Relaxed point defects in BeBaTe2 (I-42d)

Each is one defect in a periodic cell, named by the atoms that it adds and removes. Nearby atoms may have rearranged, and its site needn't be the most stable one. Unless it was free, the lattice is the bulk crystal's, which may come from another functional.

One Te vacancy (Ba12Be12Te23, charge +2), loosely relaxed in r2SCAN+rVV10:
47
Lattice="-7.7015 0 8.3043 -7.7015 0 -8.3043 -3.8507 -11.5522 -4.1521" pbc="T T T"
Te -9.543 -6.736 -9.674
Te -8.837 -9.653 -7.282
Te -8.948 -2.013 -7.262
Be -15.399 -11.502 -6.195
Be -7.653 -11.52 -6.191
Be -7.73 -3.883 -6.222
Ba -11.522 -7.729 -6.142
Te -13.452 -10.409 -5.172
Te -5.609 -10.32 -5.227
Te -9.637 -5.019 -5.182
Te -5.817 -2.674 -5.223
Ba -15.381 -7.664 -4.26
Ba -7.661 -7.698 -4.153
Be -11.575 -3.886 -4.15
Ba -7.751 -0.102 -3.884
Te -10.37 -9.632 -3.109
Te -12.706 -5.787 -3.095
Te -5.081 -5.636 -3.115
Te -10.494 -1.952 -3.043
Be -11.525 -7.703 -2.11
Ba -15.359 -3.81 -2.091
Ba -7.766 -3.777 -1.97
Be -4.067 -7.324 -1.871
Te -5.611 -8.91 -1.061
Te -13.463 -8.847 -1.092
Te -9.564 -6.558 -1.124
Te -5.693 -1.148 -0.972
Te -13.433 -0.957 -0.776
Be -0.242 -0.357 -0.242
Ba -11.506 -11.532 -0.051
Be -15.402 -7.758 -0.048
Be -7.654 -7.723 -0.045
Ba -3.849 -3.945 -0.028
Ba -11.549 -3.836 0.013
Be -7.664 -0.011 0.026
Te -14.33 -5.765 0.975
Te -8.818 -9.59 1.067
Te -6.543 -5.826 1.074
Te -8.833 -1.919 1.055
Ba -11.571 -7.612 1.808
Be -7.73 -3.872 2.087
Ba -3.836 -0.017 2.125
Ba -11.52 -0.01 2.171
Te -9.699 -4.987 3.077
Te -5.787 -2.741 3.112
Be -11.564 -3.757 4.137
Te -10.371 -1.883 5.202

One Te vacancy (Ba12Be12Te23, charge -2), loosely relaxed in r2SCAN+rVV10:
47
Lattice="-7.7015 0 8.3043 -7.7015 0 -8.3043 -3.8507 -11.5522 -4.1521" pbc="T T T"
Te -9.593 -6.604 -9.43
Be -7.534 -0.014 -7.822
Te -8.892 -2.111 -7.358
Te -8.821 -9.657 -7.287
Ba -11.545 -7.728 -6.3
Be -15.403 -11.546 -6.213
Be -7.616 -11.506 -6.173
Be -7.781 -3.94 -6.206
Te -5.787 -2.722 -5.297
Te -13.489 -10.354 -5.219
Te -5.596 -10.424 -5.066
Te -9.667 -5.063 -5.094
Ba -7.697 -0.05 -4.274
Be -11.567 -11.53 -4.186
Be -3.904 -3.787 -4.167
Ba -7.599 -7.7 -4.094
Be -11.613 -3.859 -4.137
Ba -15.608 -7.714 -4.044
Te -10.395 -9.612 -3.126
Te -10.438 -1.909 -3.146
Te -12.776 -5.739 -3.041
Te -5.033 -5.601 -2.995
Be -3.658 -7.684 -2.571
Ba -15.658 -11.47 -2.18
Be -11.565 -7.676 -2.079
Ba -15.455 -3.774 -1.971
Ba -7.762 -3.78 -2.014
Te -5.601 -8.832 -1.219
Te -13.488 -8.873 -1.088
Te -9.58 -6.567 -1.065
Te -13.467 -1.1 -0.972
Te -5.748 -1.111 -1.037
Be -7.61 -7.745 -0.059
Ba -3.918 -3.945 -0.073
Ba -11.553 -11.542 0.029
Be -15.396 -7.728 -0.028
Ba -11.599 -3.883 0.03
Te -8.817 -9.615 1.031
Te -8.893 -1.89 1.02
Te -14.271 -5.87 1.135
Te -6.58 -5.841 1.125
Ba -3.766 -0.002 2.021
Be -7.738 -3.826 2.066
Ba -11.504 -7.684 2.217
Te -5.773 -2.691 3.028
Te -9.643 -4.94 3.139
Te -10.418 -1.854 5.14

One Te vacancy (Ba12Be12Te23, charge -1, atomic moments summing to 0.4 μB), relaxed in r2SCAN+rVV10:
47
Lattice="-7.7015 0 8.3043 -7.7015 0 -8.3043 -3.8507 -11.5522 -4.1521" pbc="T T T"
Te -9.579 -6.602 -9.441
Be -7.636 -0.029 -7.993
Te -8.817 -9.659 -7.278
Te -8.899 -2.05 -7.317
Ba -11.558 -7.716 -6.27
Be -15.405 -11.529 -6.212
Be -7.637 -11.534 -6.177
Be -7.75 -3.903 -6.208
Te -5.783 -2.702 -5.265
Te -13.466 -10.371 -5.233
Te -5.632 -10.41 -5.085
Te -9.66 -5.034 -5.139
Be -11.56 -11.541 -4.168
Be -3.885 -3.806 -4.166
Ba -7.729 -0.051 -4.202
Ba -15.583 -7.732 -4.073
Ba -7.641 -7.707 -4.12
Be -11.608 -3.869 -4.138
Te -10.397 -9.619 -3.122
Te -12.764 -5.772 -3.077
Te -10.453 -1.927 -3.107
Te -5.001 -5.666 -3.038
Be -3.679 -7.72 -2.463
Ba -15.601 -11.47 -2.154
Ba -7.662 -11.543 -2.092
Be -11.559 -7.688 -2.082
Ba -15.42 -3.795 -2.021
Ba -7.737 -3.798 -2.035
Te -5.617 -8.851 -1.203
Te -13.479 -8.876 -1.07
Te -9.584 -6.565 -1.085
Te -5.747 -1.132 -1.014
Te -13.462 -1.072 -0.934
Be -7.617 -7.724 -0.066
Ba -3.888 -3.938 -0.066
Ba -11.572 -11.536 0.023
Be -15.389 -7.726 -0.028
Ba -11.57 -3.874 0.033
Te -8.813 -9.599 1.027
Te -8.905 -1.871 1.044
Te -14.268 -5.835 1.1
Te -6.576 -5.804 1.091
Be -7.734 -3.809 2.064
Ba -11.526 -7.663 2.198
Te -9.632 -4.945 3.12
Te -5.781 -2.69 3.066
Te -10.407 -1.891 5.174

One Ba vacancy (Ba11Be12Te24, charge -2), loosely relaxed in r2SCAN+rVV10:
47
Lattice="-7.7015 0 8.3043 -7.7015 0 -8.3043 -3.8507 -11.5522 -4.1521" pbc="T T T"
Te -9.554 -6.576 -9.407
Be -7.682 -7.76 -8.252
Te -8.855 -2.036 -7.428
Te -8.876 -9.684 -7.295
Ba -11.586 -7.981 -6.34
Be -15.413 -11.535 -6.232
Be -7.755 -3.88 -6.245
Te -5.846 -2.67 -5.254
Te -5.756 -10.413 -5.248
Te -9.718 -5.066 -5.237
Te -13.582 -10.423 -5.042
Be -3.945 -3.834 -4.219
Ba -15.378 -7.653 -4.114
Ba -7.69 -7.687 -4.131
Be -11.567 -3.829 -4.108
Te -18.127 -9.524 -3.273
Te -10.383 -9.629 -3.078
Te -5.025 -5.718 -3.052
Te -10.407 -1.878 -3.149
Te -12.7 -5.727 -3.014
Ba -7.643 -3.542 -2.246
Be -11.493 -7.661 -2.052
Be -3.849 -7.688 -2.102
Ba -15.462 -3.813 -2.09
Be -3.866 -0.002 -2.061
Ba -15.589 -11.488 -1.951
Te -9.502 -6.462 -1.13
Te -13.493 -1.137 -1.075
Te -5.706 -8.875 -1.036
Te -13.421 -8.838 -1.004
Te -5.639 -1.136 -0.822
Be -7.632 -7.69 -0.066
Ba -3.888 -3.965 0.042
Ba -11.56 -3.835 -0.001
Be -7.698 -0.002 0.03
Te -8.831 -9.613 0.972
Te -14.262 -5.822 1.107
Te -8.867 -1.914 1.061
Te -6.555 -5.844 1.166
Ba -11.512 -7.717 2.051
Be -7.728 -3.853 2.083
Ba -3.655 -0.045 2.19
Te -9.681 -4.995 3.093
Te -5.79 -2.72 3.111
Ba -7.696 -0.015 4.134
Te -10.455 -1.914 5.131
Be -7.715 -0.005 8.283

One Be vacancy (Ba12Be11Te24, charge -2), loosely relaxed in r2SCAN+rVV10:
47
Lattice="-7.7015 0 8.3043 -7.7015 0 -8.3043 -3.8507 -11.5522 -4.1521" pbc="T T T"
Te -9.546 -6.441 -9.32
Te -8.926 -9.663 -7.441
Te -8.865 -2.07 -7.383
Be -7.758 -11.458 -6.269
Ba -11.533 -7.752 -6.264
Be -7.835 -3.93 -6.23
Te -13.45 -10.391 -5.252
Te -5.801 -2.753 -5.253
Te -5.901 -10.389 -5.171
Te -9.694 -5.093 -5.109
Ba -7.702 -0.019 -4.51
Ba -7.669 -7.684 -4.079
Ba -15.337 -7.627 -4.072
Be -11.572 -3.827 -4.134
Be -3.878 -3.818 -4.146
Te -10.324 -1.862 -3.306
Te -18.077 -9.488 -3.22
Te -10.414 -9.62 -3.127
Te -4.993 -5.695 -3.01
Te -12.712 -5.669 -2.949
Ba -15.457 -11.544 -2.205
Be -11.535 -7.676 -2.051
Be -3.725 -7.626 -2.078
Ba -7.751 -3.782 -2.114
Be -11.486 -0.083 -2.101
Ba -15.399 -3.659 -1.967
Te -5.724 -8.812 -1.054
Te -9.558 -6.559 -1.052
Te -5.796 -1.131 -1.081
Te -13.456 -8.861 -1.039
Te -13.277 -1.19 -0.949
Be -15.393 -7.71 0.008
Be -7.677 -7.738 0.02
Be -7.717 -0.003 -0.033
Ba -11.584 -3.957 0.128
Ba -3.916 -3.861 0.052
Te -8.814 -9.669 1.017
Te -8.871 -1.954 0.989
Te -14.264 -5.901 1.221
Te -6.574 -5.825 1.158
Ba -3.76 -0.016 1.952
Be -7.736 -3.844 2.104
Ba -11.53 -7.825 2.227
Te -5.785 -2.676 3.087
Te -9.648 -5.003 3.153
Ba -7.706 -0.001 4.271
Te -10.451 -1.871 5.14

One Be vacancy (Ba12Be11Te24, charge -1, atomic moments summing to 0.6 μB), relaxed in r2SCAN+rVV10:
47
Lattice="-7.7015 0 8.3043 -7.7015 0 -8.3043 -3.8507 -11.5522 -4.1521" pbc="T T T"
Te -9.564 -6.483 -9.335
Ba -11.541 -11.549 -8.583
Te -8.888 -9.647 -7.363
Te -8.875 -2.029 -7.377
Be -7.752 -3.903 -6.252
Be -7.735 -11.515 -6.246
Ba -11.528 -7.728 -6.244
Te -13.453 -10.393 -5.256
Te -5.786 -2.729 -5.264
Te -5.86 -10.429 -5.158
Te -9.673 -5.017 -5.156
Be -3.873 -3.835 -4.155
Ba -7.686 -7.676 -4.102
Ba -15.359 -7.644 -4.079
Be -11.572 -3.821 -4.14
Te -18.09 -9.527 -3.197
Te -10.369 -1.865 -3.247
Te -10.419 -9.621 -3.119
Te -12.704 -5.699 -2.988
Te -5.006 -5.71 -3.032
Ba -15.44 -11.533 -2.179
Be -3.759 -7.642 -2.088
Ba -7.744 -3.793 -2.106
Be -11.517 -0.044 -2.081
Be -11.532 -7.682 -2.047
Ba -15.404 -3.718 -1.995
Te -5.739 -8.816 -1.062
Te -9.561 -6.559 -1.066
Te -5.799 -1.135 -1.081
Te -13.447 -8.863 -1.014
Te -13.343 -1.183 -0.95
Be -15.389 -7.717 0.004
Be -7.67 -7.722 0.013
Ba -3.923 -3.883 0.022
Be -7.713 0.001 -0.03
Ba -11.573 -3.945 0.088
Te -8.825 -9.648 1.023
Te -8.864 -1.949 0.996
Te -6.567 -5.82 1.136
Te -14.258 -5.882 1.173
Ba -3.803 -0.001 1.994
Be -7.722 -3.848 2.094
Ba -11.534 -7.802 2.221
Te -9.64 -4.995 3.15
Te -5.781 -2.682 3.08
Ba -7.696 -0.002 4.26
Te -10.449 -1.894 5.144

One interstitial Te atom (Ba12Be12Te25, charge -2), loosely relaxed in r2SCAN+rVV10:
49
Lattice="-7.7015 0 8.3043 -7.7015 0 -8.3043 -3.8507 -11.5522 -4.1521" pbc="T T T"
Te -9.599 -6.562 -9.298
Be -7.687 -7.718 -8.279
Te -9.05 -2.657 -7.797
Ba -11.59 -11.546 -7.401
Te -8.85 -9.573 -7.171
Be -7.833 -4.02 -6.254
Ba -11.537 -7.668 -6.174
Te -7.739 -0.026 -6.245
Te -5.725 -10.377 -5.381
Te -5.935 -2.795 -5.138
Te -13.63 -10.352 -5.006
Te -9.628 -5.126 -4.976
Be -3.976 -3.86 -4.167
Ba -7.571 -7.765 -4.067
Ba -15.221 -7.451 -4.144
Be -11.581 -3.87 -4.114
Be -11.607 -11.516 -4
Te -10.389 -9.597 -3.097
Te -5.046 -5.705 -2.983
Te -10.457 -1.984 -3.04
Te -12.707 -5.642 -2.892
Ba -15.58 -3.801 -2.29
Ba -15.907 -11.406 -2.082
Be -11.587 -7.702 -2.075
Be -3.815 -7.646 -2.101
Be -11.6 0 -2.097
Be -3.885 -0.004 -2.059
Ba -7.754 -3.855 -2.008
Te -13.553 -8.881 -1.138
Te -9.647 -6.523 -1.054
Te -13.566 -1.087 -1.14
Te -5.699 -8.784 -0.944
Te -5.708 -1.149 -0.791
Ba -4.096 -4.066 -0.051
Be -7.714 -7.705 -0.031
Ba -11.751 -3.782 0.136
Te -8.8 -9.761 0.778
Te -8.948 -1.884 1.072
Te -14.254 -5.941 1.233
Te -6.673 -5.831 1.183
Ba -11.461 -7.723 1.74
Ba -3.415 -0.163 2.011
Be -7.781 -3.794 2.106
Te -5.738 -2.702 3.03
Te -9.742 -4.97 3.07
Be -11.338 -11.058 3.979
Ba -7.75 -0.024 4.015
Te -10.287 -8.953 4.55
Te -10.554 -1.822 5.008

One interstitial Te atom (Ba12Be12Te25, charge -1, atomic moments summing to 0.6 μB), relaxed in r2SCAN+rVV10:
49
Lattice="-7.7015 0 8.3043 -7.7015 0 -8.3043 -3.8507 -11.5522 -4.1521" pbc="T T T"
Te -9.563 -6.499 -9.296
Te -8.973 -2.662 -7.684
Te -8.885 -9.592 -7.273
Te -6.527 -5.974 -7.039
Te -7.911 -0.156 -6.42
Be -7.76 -11.543 -6.254
Ba -11.541 -7.678 -6.181
Be -7.795 -4.095 -6.161
Te -5.741 -10.349 -5.446
Te -5.953 -2.787 -5.102
Te -13.604 -10.368 -5.037
Te -9.647 -5.145 -4.951
Ba -7.558 -7.751 -4.062
Ba -15.2 -7.451 -4.142
Be -11.599 -3.872 -4.104
Be -3.978 -3.835 -4.133
Be -11.605 -11.519 -4.017
Te -17.978 -8.989 -3.647
Ba -7.74 -0.018 -3.32
Te -10.392 -9.589 -3.114
Te -10.447 -1.972 -3.092
Te -5.051 -5.68 -2.949
Te -12.71 -5.626 -2.851
Ba -15.55 -3.755 -2.314
Ba -15.884 -11.444 -2.098
Be -11.584 -7.702 -2.065
Be -3.801 -7.581 -2.068
Be -11.57 -0.005 -2.117
Ba -7.779 -3.865 -1.972
Te -13.567 -8.88 -1.164
Te -13.541 -1.066 -1.142
Te -9.628 -6.562 -1.036
Te -5.636 -8.797 -0.936
Te -5.711 -1.138 -0.81
Ba -11.622 -11.549 -0.16
Be -15.378 -7.707 0.013
Be -7.682 -7.73 -0.012
Ba -4.078 -4.045 -0.013
Ba -11.738 -3.804 0.139
Te -8.793 -9.763 0.792
Te -8.963 -1.882 1.064
Te -6.662 -5.832 1.185
Ba -11.422 -7.735 1.789
Ba -3.56 -0.091 2.036
Be -7.803 -3.8 2.098
Te -5.764 -2.709 3.039
Te -9.754 -4.958 3.093
Be -11.334 -11.002 3.87
Te -10.545 -1.824 5.033

One interstitial Ba atom (Ba13Be12Te24, charge +2), loosely relaxed in r2SCAN+rVV10:
49
Lattice="-7.7015 0 8.3043 -7.7015 0 -8.3043 -3.8507 -11.5522 -4.1521" pbc="T T T"
Ba -11.296 -11.392 -9.995
Te -9.578 -6.59 -9.526
Te -9.012 -1.99 -7.679
Te -9.001 -9.717 -7.493
Be -7.839 -3.759 -6.323
Be -15.399 -11.522 -6.178
Ba -11.587 -7.686 -6.132
Te -5.894 -10.316 -5.453
Te -9.716 -4.95 -5.279
Te -6.02 -2.678 -5.004
Te -13.678 -10.324 -4.819
Ba -7.711 -7.626 -4.251
Ba -15.403 -7.463 -4.191
Be -11.62 -3.859 -4.178
Be -3.967 -3.867 -4.17
Te -10.438 -1.929 -3.163
Te -10.378 -9.569 -3.091
Te -5.082 -5.795 -3.093
Te -12.689 -5.731 -3.049
Ba -7.788 -0.12 -2.675
Be -3.828 -7.718 -2.222
Ba -15.467 -3.815 -2.174
Be -11.568 -7.677 -2.074
Be -3.969 -0.026 -2.137
Ba -7.686 -3.911 -1.964
Te -13.491 -8.815 -1.05
Te -9.55 -6.584 -1.147
Te -13.462 -1.145 -0.993
Te -5.593 -8.906 -0.864
Te -5.556 -1.199 -0.627
Be -15.427 -7.663 -0.08
Ba -11.589 -3.903 -0.073
Ba -11.6 -11.539 -0.031
Be -7.685 -7.749 -0.012
Ba -3.88 -4.081 -0.023
Be -7.64 -0.014 0.399
Te -8.816 -9.694 0.938
Te -14.343 -5.715 1.042
Te -8.868 -1.974 1.017
Te -6.606 -5.823 1.107
Ba -11.58 -7.634 1.784
Be -7.77 -3.88 2.108
Ba -11.515 -0.035 2.125
Ba -3.856 -0.026 2.216
Te -9.798 -4.972 2.993
Te -5.865 -2.727 3.158
Be -11.688 -11.527 3.605
Te -10.437 -9.31 4.524
Te -10.529 -1.918 5.091

One interstitial Ba atom (Ba13Be12Te24, charge +1, atomic moments summing to 0.5 μB), loosely relaxed in r2SCAN+rVV10:
49
Lattice="-7.7015 0 8.3043 -7.7015 0 -8.3043 -3.8507 -11.5522 -4.1521" pbc="T T T"
Ba -11.536 -11.508 -10.071
Te -9.55 -6.57 -9.436
Te -9.046 -2.196 -7.764
Te -8.931 -9.671 -7.423
Ba -11.598 -11.542 -6.753
Be -7.856 -3.826 -6.319
Be -15.438 -11.481 -6.239
Ba -11.616 -7.701 -6.106
Te -5.844 -10.362 -5.331
Te -9.704 -4.992 -5.2
Te -6.021 -2.672 -5.048
Te -13.842 -10.258 -4.83
Ba -7.675 -7.642 -4.193
Be -11.601 -3.827 -4.16
Be -3.983 -3.828 -4.159
Ba -15.382 -7.388 -4.11
Te -18.03 -9.295 -3.69
Te -10.391 -9.573 -3.185
Te -10.412 -1.843 -3.247
Te -5.052 -5.756 -3.035
Te -12.668 -5.671 -2.971
Be -3.773 -7.701 -2.186
Ba -15.508 -3.784 -2.236
Ba -15.427 -11.48 -2.07
Be -11.554 -7.682 -2.087
Be -3.911 -0.028 -2.119
Ba -7.714 -3.845 -2.022
Te -9.553 -6.578 -1.149
Te -13.457 -1.18 -1.061
Te -13.456 -8.818 -1.027
Te -5.599 -8.864 -0.859
Te -5.47 -1.27 -0.667
Be -7.712 -7.767 -0.016
Be -15.385 -7.671 -0.025
Ba -11.617 -3.905 -0.009
Ba -3.945 -4.179 0.053
Be -7.562 -0.073 0.289
Te -8.883 -9.731 0.819
Te -8.893 -1.941 0.96
Te -14.303 -5.775 1.129
Te -6.669 -5.857 1.153
Ba -11.525 -7.701 1.839
Be -7.793 -3.846 2.068
Ba -3.882 -0.032 2.112
Te -9.813 -4.932 3
Te -5.849 -2.723 3.109
Ba -7.758 -0.012 4.055
Te -10.501 -1.857 5.003
Be -7.772 -0.027 7.807

One interstitial Be atom (Ba12Be13Te24, charge +2), relaxed in r2SCAN+rVV10:
49
Lattice="-7.7015 0 8.3043 -7.7015 0 -8.3043 -3.8507 -11.5522 -4.1521" pbc="T T T"
Te -9.625 -6.578 -9.38
Be -7.715 -7.696 -8.295
Te -8.842 -9.628 -7.219
Te -8.89 -1.581 -7.006
Be -7.646 -3.799 -6.15
Ba -11.518 -7.695 -6.146
Te -13.488 -10.427 -5.193
Te -5.774 -10.338 -5.24
Te -9.611 -4.918 -5.235
Te -5.73 -2.677 -5.17
Ba -15.399 -7.714 -4.2
Ba -7.774 -7.66 -4.191
Be -11.559 -3.886 -4.136
Be -3.832 -3.866 -4.129
Ba -7.677 -0.075 -3.854
Te -12.686 -5.847 -3.159
Te -5.009 -5.823 -3.18
Te -18.085 -9.659 -3.138
Te -10.444 -9.634 -3.095
Te -10.434 -1.993 -3.02
Be -4.993 -10.424 -2.936
Ba -15.381 -3.951 -2.186
Be -11.586 -7.736 -2.063
Be -3.818 -7.644 -2.122
Be -11.561 -0.023 -2.055
Ba -7.653 -3.884 -2.026
Be -3.941 -0.04 -2.012
Te -5.72 -8.953 -1.106
Te -9.631 -6.566 -1.117
Te -13.509 -1.225 -1.111
Te -13.475 -8.859 -0.97
Te -5.78 -1.172 -0.923
Be -7.824 -7.742 -0.032
Ba -11.53 -3.844 0.014
Ba -3.772 -3.835 0.079
Be -7.736 -0.018 0.052
Te -6.527 -5.888 0.963
Te -14.304 -5.686 0.969
Te -8.885 -9.639 1.078
Te -8.855 -1.936 1.107
Ba -11.581 -7.608 1.978
Be -7.715 -3.931 2.034
Ba -11.521 -0.005 2.166
Ba -4.103 -0.041 2.308
Te -9.624 -5.026 3.099
Te -5.793 -2.822 3.078
Ba -7.738 -0.075 4.145
Te -10.409 -1.957 5.321
Be -7.617 -0.078 8.143

One interstitial Be atom (Ba12Be13Te24, charge +1, atomic moments summing to 0.4 μB), loosely relaxed in r2SCAN+rVV10:
49
Lattice="-7.7015 0 8.3043 -7.7015 0 -8.3043 -3.8507 -11.5522 -4.1521" pbc="T T T"
Te -9.582 -6.507 -9.207
Be -7.676 -7.76 -8.265
Be -7.826 -0.267 -8.134
Te -8.865 -9.707 -7.305
Te -8.972 -2.203 -7.31
Be -7.722 -3.964 -6.164
Ba -11.457 -7.713 -6.144
Te -13.485 -10.39 -5.251
Te -5.754 -10.436 -5.196
Te -5.808 -2.704 -5.224
Te -9.617 -5.049 -5.04
Be -11.6 -11.55 -4.157
Ba -15.227 -7.576 -4.17
Ba -7.657 -7.694 -4.13
Be -11.575 -3.877 -4.101
Be -3.883 -3.806 -4.141
Ba -7.763 -0.104 -4.076
Te -17.947 -9.289 -3.383
Te -10.399 -9.636 -3.134
Te -10.481 -1.946 -3.05
Be -4.77 -9.96 -3.03
Te -12.701 -5.714 -2.959
Te -5.004 -5.704 -3.045
Ba -15.479 -11.519 -2.099
Be -11.56 -7.725 -2.064
Be -3.709 -7.529 -2.096
Ba -7.779 -3.866 -2.036
Ba -15.458 -3.818 -2.025
Be -3.981 -0.066 -2.05
Be -11.591 -0.003 -2.041
Te -5.651 -8.869 -1.078
Te -13.472 -8.887 -1.048
Te -9.636 -6.579 -1.039
Te -5.831 -1.191 -0.999
Te -13.521 -1.134 -0.937
Be -7.803 -7.742 -0.007
Ba -3.996 -3.958 0.008
Ba -11.606 -3.865 0.088
Te -8.841 -9.739 0.904
Te -6.584 -5.924 1.098
Te -8.889 -1.924 1.054
Te -14.248 -5.894 1.171
Ba -11.457 -7.724 1.991
Be -7.75 -3.88 2.08
Ba -3.854 -0.088 2.093
Te -5.766 -2.784 3.051
Te -9.646 -4.991 3.166
Ba -7.702 -0.075 4.056
Te -10.441 -1.883 5.203

Te in place of one Ba atom (Ba11Be12Te25, charge -2), relaxed in r2SCAN+rVV10:
48
Lattice="-7.7015 0 8.3043 -7.7015 0 -8.3043 -3.8507 -11.5522 -4.1521" pbc="T T T"
Te -9.563 -6.589 -9.384
Te -8.863 -2.102 -7.563
Te -8.795 -9.725 -7.327
Ba -11.715 -8.404 -6.608
Be -7.738 -3.854 -6.295
Be -15.538 -11.332 -6.1
Te -5.727 -2.727 -5.392
Te -5.722 -10.39 -5.289
Te -9.686 -4.998 -5.217
Te -13.728 -10.415 -4.793
Ba -7.705 -7.66 -4.157
Be -11.582 -3.879 -4.199
Ba -15.341 -7.592 -4.017
Te -8.268 -0.55 -3.868
Te -18.119 -9.541 -3.253
Te -10.359 -9.611 -3.132
Te -4.982 -5.639 -3.077
Te -10.62 -1.742 -2.984
Te -12.665 -5.636 -2.919
Ba -7.628 -3.473 -2.322
Be -3.843 -7.644 -2.165
Be -11.449 -7.626 -2.075
Ba -15.478 -3.786 -2.143
Be -3.802 -0.027 -2.074
Ba -15.553 -11.484 -1.941
Te -5.845 -8.72 -1.259
Te -9.481 -6.391 -1.148
Te -13.522 -1.127 -1.087
Te -13.36 -8.792 -0.985
Te -5.509 -1.149 -0.757
Ba -11.496 -11.542 -0.068
Be -7.652 -7.602 -0.079
Be -15.359 -7.766 0.041
Be -7.617 -0.041 0.014
Be -0.041 -0.003 -0.025
Ba -3.89 -4.035 0.106
Ba -11.578 -3.846 0.084
Te -8.852 -9.548 0.921
Te -8.795 -1.964 0.98
Te -14.274 -5.852 1.139
Te -6.496 -5.927 1.267
Ba -11.503 -7.7 2.078
Be -7.661 -3.884 2.051
Ba -3.532 -0.056 2.17
Te -9.616 -4.989 3.08
Te -5.752 -2.704 3.078
Be -11.569 -3.814 4.037
Te -10.398 -1.876 5.051

Te in place of one Ba atom (Ba11Be12Te25, charge -4), relaxed in r2SCAN+rVV10:
48
Lattice="-7.7015 0 8.3043 -7.7015 0 -8.3043 -3.8507 -11.5522 -4.1521" pbc="T T T"
Te -9.618 -6.576 -9.346
Te -11.601 -11.522 -8.487
Be -7.661 -7.707 -8.223
Te -8.892 -2.152 -7.61
Te -8.697 -9.448 -6.928
Ba -11.856 -8.635 -6.856
Be -7.773 -3.9 -6.336
Be -7.617 -11.512 -6.131
Te -5.617 -2.834 -5.612
Te -5.667 -10.365 -5.281
Te -9.727 -4.994 -5.205
Te -13.704 -10.564 -4.752
Be -3.897 -11.528 -4.169
Ba -7.769 -7.574 -4.149
Ba -15.283 -7.678 -4.038
Be -11.624 -3.895 -4.033
Te -18.183 -9.313 -3.464
Te -10.358 -9.643 -2.979
Te -5.049 -5.478 -3.002
Te -12.723 -5.732 -2.907
Te -10.614 -2.046 -2.862
Ba -7.452 -2.894 -2.682
Be -3.899 -7.522 -2.228
Ba -15.513 -3.818 -2.158
Be -11.518 -7.695 -2.008
Be -11.619 0.001 -1.952
Ba -16.112 -11.291 -1.59
Te -5.976 -8.595 -1.451
Te -13.61 -1.1 -1.092
Te -13.483 -8.868 -0.986
Te -9.577 -6.431 -1.046
Te -5.432 -1.065 -0.617
Ba -11.512 -11.55 -0.099
Be -7.712 -7.63 -0.059
Ba -11.528 -3.789 -0.059
Be -7.621 -0.041 0.147
Ba -3.961 -4.066 0.198
Te -8.771 -9.641 0.979
Te -14.261 -5.814 1.041
Te -8.742 -2.028 1.038
Te -6.502 -6.024 1.327
Ba -11.471 -7.666 1.915
Be -7.641 -3.929 2.089
Ba -3.272 -0.137 2.498
Te -5.76 -2.746 3.145
Te -9.593 -5.028 3.171
Be -11.544 -3.798 4.036
Te -10.439 -1.796 5.017

Te in place of one Ba atom (Ba11Be12Te25, charge -3, atomic moments summing to 0.6 μB), loosely relaxed in r2SCAN+rVV10:
48
Lattice="-7.7015 0 8.3043 -7.7015 0 -8.3043 -3.8507 -11.5522 -4.1521" pbc="T T T"
Te -9.528 -6.592 -9.375
Te -8.893 -2.084 -7.462
Te -8.722 -9.604 -7.18
Ba -11.721 -8.28 -6.304
Be -7.779 -3.898 -6.258
Be -15.571 -11.487 -6.214
Te -5.805 -2.708 -5.369
Te -5.669 -10.387 -5.303
Te -9.718 -5.086 -5.192
Te -14.062 -10.38 -4.722
Ba -7.655 -7.686 -4.123
Be -11.617 -3.881 -4.107
Ba -15.457 -7.515 -4.049
Te -10.397 -9.681 -3.27
Te -18.149 -9.487 -3.312
Te -10.564 -1.921 -3.065
Te -12.729 -5.712 -2.956
Te -4.988 -5.609 -2.999
Te -7.704 -0.015 -2.944
Ba -7.574 -3.343 -2.282
Be -11.478 -7.695 -2.154
Ba -15.535 -3.762 -2.172
Be -3.844 -7.638 -2.139
Be -3.714 -0.029 -2.069
Ba -15.679 -11.411 -1.884
Te -5.768 -8.788 -1.162
Te -9.517 -6.453 -1.198
Te -13.62 -1.141 -1.152
Te -13.38 -8.823 -1.015
Te -5.176 -1.244 -0.6
Be -7.507 -0.112 -0.483
Be -7.69 -7.693 -0.119
Ba -11.571 -3.779 -0.056
Be -15.297 -7.716 0.049
Be -0.041 -0.011 -0.021
Ba -3.864 -4.158 0.241
Te -8.902 -9.668 0.791
Te -8.758 -1.916 0.808
Te -14.231 -5.817 1.131
Te -6.586 -5.967 1.228
Ba -11.471 -7.738 1.938
Be -7.709 -3.861 1.938
Ba -3.585 -0.08 2.248
Te -9.711 -4.941 2.978
Te -5.807 -2.771 3.077
Ba -7.673 -0.023 3.886
Be -11.624 -3.793 4.034
Te -10.377 -1.821 4.913
